Relaxed structures from a DFT study of CH2 adsorbed on Ru(0001) precovered with 6.9 CH3 per nm²

They can include metastable forms and reference structures, such as a clean host or a free molecule. Learned potentials proposed many of the starting structures, and made any amorphous part.

A slab (C8H23Ru64), relaxed in rev-vdW-DF2 with the first 32 atoms held:
95
Lattice="10.8425 0 0 -5.4212 9.3898 0 0 0 22.5" pbc="T T F"
Ru 0 1.565 6
Ru 2.711 1.565 6
Ru 5.421 1.565 6
Ru 8.132 1.565 6
Ru -1.355 3.912 6
Ru 1.355 3.912 6
Ru 4.066 3.912 6
Ru 6.777 3.912 6
Ru -2.711 6.26 6
Ru 0 6.26 6
Ru 2.711 6.26 6
Ru 5.421 6.26 6
Ru -4.066 8.607 6
Ru -1.355 8.607 6
Ru 1.355 8.607 6
Ru 4.066 8.607 6
Ru 1.355 0.783 8.138
Ru 4.066 0.783 8.138
Ru 6.777 0.783 8.138
Ru 9.487 0.783 8.138
Ru 0 3.13 8.138
Ru 2.711 3.13 8.138
Ru 5.421 3.13 8.138
Ru 8.132 3.13 8.138
Ru -1.355 5.477 8.138
Ru 1.355 5.477 8.138
Ru 4.066 5.477 8.138
Ru 6.777 5.477 8.138
Ru -2.711 7.825 8.138
Ru 0 7.825 8.138
Ru 2.711 7.825 8.138
Ru 5.421 7.825 8.138
Ru 5.42 1.557 10.245
Ru -1.355 3.907 10.247
Ru -4.056 8.606 10.244
Ru 0.004 1.564 10.262
Ru 2.715 1.567 10.265
Ru 8.143 1.556 10.269
Ru 1.371 3.905 10.274
Ru 4.067 3.917 10.253
Ru 6.778 3.917 10.267
Ru -2.706 6.259 10.261
Ru 0.005 6.268 10.272
Ru 2.723 6.261 10.255
Ru 5.43 6.257 10.265
Ru -1.346 8.602 10.267
Ru 1.364 8.6 10.253
Ru 4.07 8.608 10.262
Ru 1.359 0.749 12.319
Ru 4.093 0.799 12.328
Ru 6.76 0.782 12.33
Ru -0.028 3.147 12.328
Ru 5.416 3.111 12.324
Ru 8.155 3.141 12.327
Ru -1.353 5.439 12.324
Ru 1.359 5.48 12.327
Ru -2.735 7.842 12.324
Ru 5.458 7.845 12.334
Ru 9.457 0.754 12.384
Ru 2.686 3.1 12.383
Ru 4.078 5.469 12.366
Ru 6.741 5.459 12.382
Ru -0.034 7.811 12.383
Ru 2.71 7.836 12.361
C 2.821 6.323 13.763
C 5.449 1.575 14.041
C -1.339 3.911 14.048
C -4.022 8.621 14.05
H 1.835 5.756 14.113
H 4.538 1.064 14.447
H 8.592 3.388 14.439
H 1.39 0.26 14.485
C 9.301 0.65 14.538
H 6.319 1.044 14.497
H 5.433 2.603 14.479
C 2.551 3.055 14.537
H -0.47 3.38 14.504
H -1.363 4.932 14.498
C 6.57 5.37 14.536
C -0.149 7.722 14.537
H -3.138 8.1 14.491
H 5.92 8.104 14.467
H 3.232 6.57 14.759
H 8.444 1.226 14.917
H 2.597 2.035 14.948
H 1.627 3.529 14.899
H 3.402 3.633 14.928
H 6.643 4.342 14.918
H 5.623 5.797 14.895
H -0.255 6.693 14.906
H 0.801 8.122 14.926
H -0.978 8.32 14.944
H 3.777 9.007 14.902
H -0.624 1.084 14.965
H 7.403 5.95 14.963

A slab (C8H23Ru64), relaxed in rev-vdW-DF2 with the first 32 atoms held:
95
Lattice="10.8425 0 0 -5.4212 9.3898 0 0 0 22.5" pbc="T T F"
Ru 0 1.565 6
Ru 2.711 1.565 6
Ru 5.421 1.565 6
Ru 8.132 1.565 6
Ru -1.355 3.912 6
Ru 1.355 3.912 6
Ru 4.066 3.912 6
Ru 6.777 3.912 6
Ru -2.711 6.26 6
Ru 0 6.26 6
Ru 2.711 6.26 6
Ru 5.421 6.26 6
Ru -4.066 8.607 6
Ru -1.355 8.607 6
Ru 1.355 8.607 6
Ru 4.066 8.607 6
Ru 1.355 0.783 8.138
Ru 4.066 0.783 8.138
Ru 6.777 0.783 8.138
Ru 9.487 0.783 8.138
Ru 0 3.13 8.138
Ru 2.711 3.13 8.138
Ru 5.421 3.13 8.138
Ru 8.132 3.13 8.138
Ru -1.355 5.477 8.138
Ru 1.355 5.477 8.138
Ru 4.066 5.477 8.138
Ru 6.777 5.477 8.138
Ru -2.711 7.825 8.138
Ru 0 7.825 8.138
Ru 2.711 7.825 8.138
Ru 5.421 7.825 8.138
Ru 5.425 1.556 10.246
Ru 4.067 8.61 10.216
Ru 8.148 1.541 10.278
Ru 0.009 1.555 10.273
Ru 2.702 1.557 10.252
Ru -1.351 3.917 10.258
Ru 1.363 3.912 10.288
Ru 4.065 3.898 10.268
Ru 6.787 3.923 10.268
Ru -2.719 6.247 10.264
Ru 0.004 6.257 10.262
Ru 2.717 6.278 10.286
Ru 5.427 6.256 10.285
Ru -4.077 8.614 10.268
Ru -1.36 8.612 10.261
Ru 1.39 8.601 10.278
Ru 4.101 0.824 12.32
Ru 6.728 0.792 12.334
Ru -0.013 3.119 12.332
Ru 5.451 3.076 12.305
Ru 8.15 3.12 12.313
Ru 2.733 3.172 12.347
Ru 4.076 5.412 12.33
Ru -1.36 5.533 12.324
Ru 1.356 5.512 12.333
Ru -2.707 7.804 12.308
Ru -0.061 7.832 12.295
Ru 5.408 7.839 12.326
Ru 1.413 0.796 12.388
Ru 9.499 0.866 12.44
Ru 6.755 5.458 12.38
Ru 2.648 7.774 12.478
C 4.011 8.663 13.737
C -1.428 7.087 14.046
C 5.54 1.509 14.102
C -1.354 2.362 14.075
H 5.011 8.008 14.05
H -0.464 3.05 14.303
H 8.576 3.001 14.32
C 3.195 3.995 14.283
H 1.243 6.002 14.33
C 1.931 6.91 14.317
H 3.833 4.92 14.396
C 1.641 0.806 14.532
H 6.407 0.944 14.531
H 4.623 1.046 14.534
H 5.619 2.537 14.52
C 6.675 5.352 14.535
H -1.374 6.044 14.46
H -2.38 7.518 14.452
H -0.606 7.655 14.528
H 3.742 3.212 14.825
H 2.266 4.219 14.823
H 3.711 8.866 14.782
H 2.609 0.412 14.878
H 9.529 1.624 14.891
H 1.535 1.829 14.918
H 5.867 4.714 14.918
H 7.625 4.963 14.934
H 6.52 6.369 14.931
H 2.792 6.62 14.934
H 1.357 7.679 14.857
H 0.85 0.174 14.962

A slab (C8H23Ru64), relaxed in rev-vdW-DF2 with the first 32 atoms held:
95
Lattice="10.8425 0 0 -5.4212 9.3898 0 0 0 22.5" pbc="T T F"
Ru 0 1.565 6
Ru 2.711 1.565 6
Ru 5.421 1.565 6
Ru 8.132 1.565 6
Ru -1.355 3.912 6
Ru 1.355 3.912 6
Ru 4.066 3.912 6
Ru 6.777 3.912 6
Ru -2.711 6.26 6
Ru 0 6.26 6
Ru 2.711 6.26 6
Ru 5.421 6.26 6
Ru -4.066 8.607 6
Ru -1.355 8.607 6
Ru 1.355 8.607 6
Ru 4.066 8.607 6
Ru 1.355 0.783 8.138
Ru 4.066 0.783 8.138
Ru 6.777 0.783 8.138
Ru 9.487 0.783 8.138
Ru 0 3.13 8.138
Ru 2.711 3.13 8.138
Ru 5.421 3.13 8.138
Ru 8.132 3.13 8.138
Ru -1.355 5.477 8.138
Ru 1.355 5.477 8.138
Ru 4.066 5.477 8.138
Ru 6.777 5.477 8.138
Ru -2.711 7.825 8.138
Ru 0 7.825 8.138
Ru 2.711 7.825 8.138
Ru 5.421 7.825 8.138
Ru -1.356 8.59 10.236
Ru -0.004 1.565 10.255
Ru 2.717 1.581 10.274
Ru 5.423 1.553 10.265
Ru 8.144 1.563 10.257
Ru -1.348 3.9 10.257
Ru 1.374 3.894 10.265
Ru 4.058 3.922 10.264
Ru 6.785 3.929 10.266
Ru -2.712 6.25 10.251
Ru 5.426 6.239 10.264
Ru -0.006 6.282 10.289
Ru 2.734 6.254 10.274
Ru -4.052 8.592 10.259
Ru 1.345 8.599 10.271
Ru 4.062 8.605 10.276
Ru 1.325 0.771 12.312
Ru 4.068 0.764 12.319
Ru 9.532 0.761 12.341
Ru 6.804 0.854 12.315
Ru 5.449 3.13 12.307
Ru 8.113 3.104 12.327
Ru -0.005 3.165 12.327
Ru -1.326 5.441 12.328
Ru 1.344 5.432 12.304
Ru -2.681 7.824 12.349
Ru 2.669 7.839 12.336
Ru 5.446 7.843 12.312
Ru 2.731 3.079 12.392
Ru 4.06 5.494 12.393
Ru 6.829 5.524 12.386
Ru 0.08 7.831 12.511
C -1.419 8.519 13.795
H 4.121 0.266 14.124
C 6.803 2.377 14.054
C -0.01 4.616 14.053
C 5.375 9.387 14.065
C 1.299 7.892 14.294
H 2.45 7.88 14.286
H 5.902 2.929 14.43
H 0.928 5.071 14.449
H 0.837 0.497 14.522
H 9.893 0.503 14.503
C 2.765 2.73 14.521
H 7.686 2.932 14.47
H -0.046 3.584 14.491
H -0.851 5.183 14.514
C 3.936 5.664 14.53
C 7.123 5.722 14.515
H 5.365 8.347 14.472
H 6.798 1.389 14.563
H 2.196 1.848 14.847
H -1.526 8.071 14.8
H 3.793 2.61 14.893
H -2.723 5.415 14.862
H 2.9 5.696 14.891
H 4.459 6.553 14.909
H -3.886 6.751 14.869
H 1.054 7.017 14.915
H 1.067 8.797 14.873
H 2.332 3.616 15.004
H 4.413 4.774 14.958
H 6.382 5.068 14.991

A slab (C8H23Ru64), relaxed in rev-vdW-DF2 with the first 32 atoms held:
95
Lattice="10.8425 0 0 -5.4212 9.3898 0 0 0 22.5" pbc="T T F"
Ru 0 1.565 6
Ru 2.711 1.565 6
Ru 5.421 1.565 6
Ru 8.132 1.565 6
Ru -1.355 3.912 6
Ru 1.355 3.912 6
Ru 4.066 3.912 6
Ru 6.777 3.912 6
Ru -2.711 6.26 6
Ru 0 6.26 6
Ru 2.711 6.26 6
Ru 5.421 6.26 6
Ru -4.066 8.607 6
Ru -1.355 8.607 6
Ru 1.355 8.607 6
Ru 4.066 8.607 6
Ru 1.355 0.783 8.138
Ru 4.066 0.783 8.138
Ru 6.777 0.783 8.138
Ru 9.487 0.783 8.138
Ru 0 3.13 8.138
Ru 2.711 3.13 8.138
Ru 5.421 3.13 8.138
Ru 8.132 3.13 8.138
Ru -1.355 5.477 8.138
Ru 1.355 5.477 8.138
Ru 4.066 5.477 8.138
Ru 6.777 5.477 8.138
Ru -2.711 7.825 8.138
Ru 0 7.825 8.138
Ru 2.711 7.825 8.138
Ru 5.421 7.825 8.138
Ru 5.425 1.556 10.245
Ru 4.067 8.61 10.217
Ru 8.147 1.541 10.278
Ru 0.009 1.555 10.273
Ru 2.702 1.556 10.252
Ru -1.351 3.917 10.258
Ru 1.362 3.912 10.288
Ru 4.065 3.898 10.268
Ru 6.787 3.923 10.268
Ru -2.719 6.247 10.264
Ru 0.004 6.257 10.262
Ru 2.717 6.278 10.286
Ru 5.427 6.256 10.285
Ru -4.077 8.614 10.268
Ru -1.359 8.612 10.261
Ru 1.39 8.601 10.278
Ru 4.101 0.824 12.32
Ru 6.729 0.791 12.334
Ru -0.013 3.119 12.332
Ru 5.45 3.076 12.306
Ru 8.15 3.12 12.313
Ru 2.732 3.171 12.347
Ru 4.076 5.411 12.33
Ru -1.36 5.533 12.324
Ru 1.356 5.512 12.333
Ru -2.707 7.804 12.308
Ru -0.061 7.831 12.296
Ru 5.408 7.84 12.326
Ru 1.413 0.795 12.388
Ru 9.498 0.867 12.439
Ru 6.755 5.458 12.38
Ru 2.649 7.774 12.478
C 4.012 8.665 13.736
C -1.426 7.087 14.046
H 5.013 8.008 14.049
C 5.539 1.51 14.102
C -1.356 2.364 14.075
H -0.465 3.048 14.307
H 8.575 3.004 14.32
C 3.188 3.99 14.286
H 1.244 6.005 14.33
C 1.935 6.911 14.318
H 3.831 4.911 14.403
C 1.64 0.804 14.532
H 6.41 0.944 14.524
H 4.625 1.043 14.537
H 5.619 2.536 14.523
C 6.674 5.353 14.535
H -1.371 6.043 14.459
H -2.378 7.517 14.451
H -0.605 7.655 14.528
H 3.728 3.202 14.828
H 2.257 4.216 14.823
H 3.713 8.868 14.781
H 2.606 0.406 14.88
H 9.523 1.623 14.889
H 1.537 1.828 14.919
H 5.865 4.715 14.916
H 7.623 4.965 14.935
H 6.518 6.369 14.93
H 2.797 6.618 14.932
H 1.365 7.68 14.86
H 0.846 0.175 14.961
